Relaxed surfaces of BTiV47Ga15C16 (Pm)

Miller indices refer to the conventional cell with roughly a = 11.9 Å, b = 7.9 Å, c = 10.1 Å, beta = 90.0°. A slab's termination, or an adsorbate's site, needn't be the most stable one. Unless it was free, the lattice is the bulk crystal's, which may come from another functional.

A (001) slab (2 B, 32 C, 30 Ga, 2 Ti and 94 V atoms), relaxed in r2SCAN with the first 80 atoms held:
160
Lattice="7.9082 0 0 0 11.9335 0 0 0 33.7329" pbc="T T F"
V 1.485 1.438 12.318
V 6.424 1.438 12.318
V 1.481 10.487 12.329
V 6.427 10.487 12.329
V 1.684 4.491 12.441
V 6.225 4.491 12.441
V 1.688 7.439 12.447
V 6.221 7.439 12.447
V 3.954 2.964 13.251
V 3.954 8.961 13.27
V 3.954 11.93 13.288
V 3.954 5.963 13.365
C 1.981 2.961 13.671
C 5.928 2.961 13.671
C 1.979 8.968 13.686
C 5.93 8.968 13.686
C 1.967 11.931 13.653
C 5.941 11.931 13.653
C 1.977 5.96 13.757
C 5.931 5.96 13.757
V 0 0.002 14.095
V 0 2.968 14.068
V 0 8.957 14.086
V 0 5.958 14.16
V 2.304 1.485 14.949
V 5.604 1.485 14.949
V 2.324 4.439 15.023
V 5.584 4.439 15.023
V 2.319 7.474 15.024
V 5.59 7.474 15.024
V 2.316 10.452 14.967
V 5.593 10.452 14.967
Ga 0 1.485 16.159
Ga 0 4.424 16.191
Ga 0 7.486 16.19
Ga 0 10.454 16.153
Ga 3.954 0.033 16.281
Ga 3.954 2.908 16.295
Ga 3.954 5.96 16.267
Ga 3.954 8.99 16.274
V 1.627 5.958 17.438
V 6.281 5.958 17.438
V 1.604 0 17.517
V 6.304 0 17.517
V 1.638 2.944 17.485
V 6.27 2.944 17.485
V 1.612 8.98 17.489
V 6.296 8.98 17.489
V 3.954 4.449 18.319
V 3.954 7.474 18.315
V 3.954 1.467 18.446
Ti 3.954 10.482 18.425
C 1.981 4.459 18.745
C 5.927 4.459 18.745
C 1.981 7.461 18.742
C 5.927 7.461 18.742
C 1.943 1.479 18.81
C 5.965 1.479 18.81
C 1.906 10.445 18.816
C 6.003 10.445 18.816
V 0 4.476 19.116
V 0 7.441 19.118
V 0 1.431 19.474
V 0 10.498 19.502
V 2.305 5.961 20.016
V 5.603 5.961 20.016
V 2.323 2.991 20.078
V 5.585 2.991 20.078
V 2.297 8.926 20.084
V 5.611 8.926 20.084
V 2.108 11.931 20.181
V 5.801 11.931 20.181
Ga 0 5.962 21.241
B 0 11.929 21.234
Ga 3.954 1.435 21.284
Ga 0 3.131 21.257
Ga 3.954 4.512 21.323
Ga 3.954 7.418 21.322
Ga 0 8.784 21.269
Ga 3.954 10.471 21.296
V 1.216 2.888 7.521
V 6.692 2.888 7.521
V 1.272 5.969 7.466
V 6.636 5.969 7.466
V 1.195 9.041 7.512
V 6.713 9.041 7.512
V 1.184 11.926 7.566
V 6.724 11.926 7.566
V 3.954 4.401 8.327
V 3.954 7.492 8.327
Ti 3.954 10.499 8.259
V 3.954 1.491 8.438
C 1.961 4.436 8.559
C 5.948 4.436 8.559
C 1.961 7.498 8.557
C 5.947 7.498 8.557
C 1.936 1.462 8.691
C 5.972 1.462 8.691
C 1.907 10.46 8.7
C 6.001 10.46 8.7
V 0 4.479 9.142
V 0 7.448 9.144
V 0 1.426 9.463
V 0 10.497 9.477
V 2.298 5.964 9.841
V 5.611 5.964 9.841
V 2.326 3.003 9.956
V 5.582 3.003 9.956
V 2.311 8.923 9.957
V 5.597 8.923 9.957
V 2.144 11.931 10.096
V 5.764 11.931 10.096
Ga 3.954 1.46 11.203
Ga 0 3.129 11.226
Ga 3.954 4.535 11.206
Ga 0 5.965 11.215
Ga 3.954 7.4 11.209
Ga 0 8.794 11.235
Ga 3.954 10.453 11.201
B 0 11.93 11.208
V 1.478 1.423 22.408
V 6.43 1.423 22.408
V 1.472 10.497 22.414
V 6.436 10.497 22.414
V 1.694 4.507 22.539
V 6.214 4.507 22.539
V 1.697 7.415 22.544
V 6.212 7.415 22.544
V 3.954 2.96 23.329
V 3.954 8.961 23.343
V 3.954 11.926 23.385
V 3.954 5.96 23.481
C 1.982 2.96 23.766
C 5.926 2.96 23.766
C 1.981 8.961 23.774
C 5.927 8.961 23.774
C 1.945 11.928 23.767
C 5.963 11.928 23.767
C 1.97 5.959 23.903
C 5.938 5.959 23.903
V 0 2.968 24.029
V 0 8.952 24.041
V 0 5.958 24.305
V 0 11.93 24.324
V 2.32 1.491 25.01
V 5.588 1.491 25.01
V 2.319 10.433 25.015
V 5.589 10.433 25.015
V 2.314 4.418 25.115
V 5.594 4.418 25.115
V 2.316 7.497 25.118
V 5.593 7.497 25.118
Ga 0 1.674 26.27
Ga 0 4.326 26.306
Ga 0 7.588 26.31
Ga 0 10.258 26.273
Ga 3.954 11.931 26.311
Ga 3.954 2.904 26.374
Ga 3.954 5.955 26.373
Ga 3.954 9.016 26.374

A (010) slab (2 B, 32 C, 30 Ga, 2 Ti and 94 V atoms), relaxed in r2SCAN with the first 56 atoms held:
160
Lattice="10.0878 0 0 0.004 11.9335 0 0 0 28.8867" pbc="T T F"
C 10.028 -0.001 11.641
C 5.104 1.483 11.58
C 5.101 10.449 11.618
C 10.061 2.962 11.653
C 5.031 4.467 11.656
C 0.046 5.97 11.652
C 5.035 7.469 11.656
C 10.049 8.969 11.655
V 6.472 11.93 11.782
V 1.254 1.477 11.99
V 6.372 3.002 11.972
V 1.312 4.456 11.993
V 6.305 5.967 11.979
V 1.313 7.49 11.999
V 6.368 8.937 11.998
V 1.239 10.445 11.979
V 9.663 0 13.628
Ti 4.713 1.447 13.628
Ga 7.583 1.456 13.628
Ga 2.561 2.939 13.628
V 9.646 2.969 13.628
V 4.603 4.455 13.628
Ga 7.61 4.509 13.628
Ga 2.555 5.969 13.628
V 9.741 5.968 13.628
Ga 7.612 7.416 13.628
V 4.609 7.479 13.628
Ga 2.585 9.022 13.628
V 9.628 8.966 13.628
V 4.736 10.461 13.628
Ga 7.575 10.493 13.628
Ga 2.572 11.896 13.628
V 1.254 1.477 15.267
V 6.372 3.002 15.285
V 1.312 4.456 15.264
V 6.305 5.967 15.277
V 1.313 7.49 15.258
V 6.368 8.937 15.259
V 1.239 10.445 15.278
V 6.472 11.93 15.475
C 10.028 -0.001 15.616
C 10.061 2.962 15.604
C 5.031 4.467 15.601
C 0.046 5.97 15.605
C 5.035 7.469 15.601
C 10.049 8.969 15.602
C 5.101 10.449 15.639
C 5.104 1.483 15.677
V 8.823 4.492 15.895
V 8.818 7.44 15.899
V 3.775 8.985 15.944
V 3.777 2.949 15.97
V 3.727 5.971 15.956
V 3.807 11.929 15.978
V 8.704 1.444 16.101
V 8.696 10.493 16.098
V 1.189 1.492 7.498
V 6.321 3.011 7.509
V 1.271 4.449 7.497
C 4.965 4.465 7.503
V 6.271 5.962 7.512
C 10.08 5.968 7.484
V 1.271 7.483 7.5
C 4.969 7.466 7.505
V 6.327 8.917 7.519
V 1.191 10.438 7.5
C 5.058 1.481 7.613
C 10.001 2.971 7.556
C 10 8.961 7.555
C 5.065 10.447 7.63
C 9.977 11.932 7.579
V 6.46 11.928 7.698
V 8.806 4.528 8.036
V 8.804 7.408 8.042
V 3.765 2.956 8.098
V 3.702 5.969 8.063
V 3.769 8.974 8.098
V 3.841 11.932 8.135
V 8.705 1.452 8.253
V 8.705 10.479 8.255
V 5.781 1.437 9.643
V 0.329 2.976 9.645
V 5.342 4.48 9.612
V 0.387 5.969 9.614
V 5.346 7.458 9.616
V 0.321 8.958 9.645
B 7.579 0.002 9.718
Ga 2.439 1.463 9.699
Ga 7.562 3.162 9.707
Ga 2.482 4.45 9.707
Ga 7.524 5.965 9.72
Ga 2.482 7.49 9.711
Ga 7.56 8.774 9.717
Ga 2.445 10.463 9.701
V 5.78 10.498 9.669
V 0.296 11.931 9.654
V 8.697 1.454 11.204
V 8.69 10.484 11.21
V 3.783 2.948 11.301
V 3.739 5.969 11.327
V 3.781 8.985 11.324
V 3.815 11.93 11.299
V 8.83 4.495 11.388
V 8.828 7.434 11.385
B 7.506 0.008 17.573
V 5.763 1.439 17.603
Ga 2.468 1.49 17.588
V 0.381 2.983 17.581
Ga 7.55 3.148 17.584
Ga 2.483 4.451 17.604
V 5.4 4.491 17.596
V 0.422 5.971 17.608
Ga 7.538 5.968 17.596
V 5.398 7.445 17.603
Ga 2.488 7.496 17.595
Ga 7.538 8.789 17.587
V 0.361 8.962 17.59
Ga 2.472 10.44 17.587
V 5.76 10.503 17.581
V 0.435 11.928 17.559
V 8.706 1.436 19.017
V 8.694 10.5 19.037
V 3.825 0.013 19.202
V 3.758 2.954 19.248
V 8.766 4.492 19.333
V 3.669 5.971 19.302
V 8.747 7.448 19.346
V 3.727 8.979 19.28
C 10.058 0.001 19.482
C 5.107 1.486 19.549
C 10.068 2.957 19.521
C 5.046 4.471 19.539
C 5.044 7.455 19.549
C 10.053 8.967 19.529
C 5.129 10.459 19.472
C 0.031 5.978 19.554
V 6.511 0.025 19.68
V 1.279 1.479 19.871
V 6.41 2.988 19.907
V 6.364 5.952 19.944
V 1.341 7.483 19.911
V 1.303 10.443 19.937
V 1.35 4.455 19.991
V 6.398 8.935 19.978
V 9.379 9.031 21.322
V 4.553 10.214 21.314
V 9.728 3.221 21.399
V 4.381 4.615 21.353
V 9.44 5.907 21.375
V 4.39 7.438 21.371
V 9.764 11.672 21.359
Ga 7.767 1.449 21.612
Ti 4.817 1.567 21.576
Ga 2.602 0.008 21.65
Ga 2.508 2.9 21.742
Ga 7.402 10.608 21.739
Ga 7.417 4.431 21.824
Ga 2.306 6.038 21.848
Ga 7.423 7.407 21.849
Ga 2.36 8.938 21.802
